Relaxed structures: Pnma SrRuO3(010) on Pm-3m NdCd(100)

1 cell of SrRuO3(010) on 2 of NdCd(100), with [001] along [011]; the film is strained by −2.3% and −2.9% in the plane and +2.9% along its normal. The learned potential PET-MAD placed the film on the substrate, for up to three pairs of terminations. DFT then relaxed up to 6 Å on each side of the interface, with the rest of the substrate held and the rest of the film rigid, and the same atoms of each slab alone.

The interface (8 Cd, 8 Nd, 18 O, 6 Ru and 6 Sr atoms), relaxed in r2SCAN+rVV10:
46
Lattice="3.8227 3.8227 0 -3.8227 3.8227 0 0 0 40.32" pbc="T T F"
Cd -1.906 5.727 7.239
Cd 1.917 5.727 7.239
Nd 0.003 3.816 9.149
Nd 0.003 7.638 9.149
Cd -1.905 1.912 11.176
Cd -1.905 5.735 11.176
Nd 0 0 13.201
Nd 0 3.823 13.201
Cd -1.911 1.911 15.112
Cd 1.911 1.911 15.112
Nd 0.017 3.81 17.12
Nd 0.008 7.623 17.12
Cd -1.849 1.913 19.079
Cd -1.921 5.662 19.08
Nd 0.103 3.791 21.186
Nd 0.019 7.531 21.185
O -0.073 1.686 22.538
O -1.701 3.882 22.535
Ru 1.883 2.008 22.698
Ru 1.801 5.748 22.698
O 1.446 3.875 23.142
O -0.066 6.185 23.139
Sr -0.178 4.026 25.042
Sr 3.603 3.984 25.042
O 1.655 1.815 25.141
O -1.832 2.151 25.141
O 1.452 3.896 26.88
O -0.091 6.176 26.88
Ru 1.82 1.982 27.065
Ru 1.824 5.809 27.065
O -0.09 1.635 27.291
O -1.652 3.896 27.291
O 2.038 2.19 29.081
Sr -3.796 3.804 29.081
Sr 0.002 3.778 29.081
O 1.615 5.59 29.081
O -0.07 1.742 30.867
O -1.759 3.876 30.867
Ru 1.84 1.965 31.099
Ru 1.84 5.788 31.099
O 1.618 3.877 31.33
O -0.072 6.011 31.33
O 1.643 1.74 33.116
O -1.757 2.162 33.116
Sr 3.654 3.949 33.116
Sr -0.144 3.974 33.116

The strained slab of Pnma SrRuO3(010) alone (18 O, 6 Ru and 6 Sr atoms), relaxed in r2SCAN+rVV10:
30
Lattice="3.8227 3.8227 0 -3.8227 3.8227 0 0 0 24" pbc="T T F"
O -0.098 1.783 6.911
O -1.798 3.905 6.911
Ru -1.974 2.027 7.215
Ru 1.78 1.957 7.215
O 1.633 3.905 7.353
O -0.098 5.997 7.352
Sr 3.616 3.948 9.075
Sr -0.142 4.014 9.075
O 1.601 1.772 9.155
O -1.788 2.205 9.155
O 1.488 3.893 10.917
O -0.088 6.14 10.916
Ru 1.829 1.989 11.157
Ru 1.817 5.799 11.157
O -0.09 1.646 11.339
O -1.663 3.896 11.34
O 2.027 2.2 13.125
Sr -3.806 3.814 13.125
Sr -0.008 3.789 13.125
O 1.605 5.601 13.125
O -0.08 1.752 14.911
O -1.77 3.886 14.911
Ru 1.83 1.975 15.143
Ru 1.83 5.798 15.143
O 1.607 3.887 15.374
O -0.082 6.021 15.374
O 1.633 1.75 17.161
O -1.767 2.172 17.161
Sr -0.154 3.985 17.161
Sr 3.644 3.959 17.161
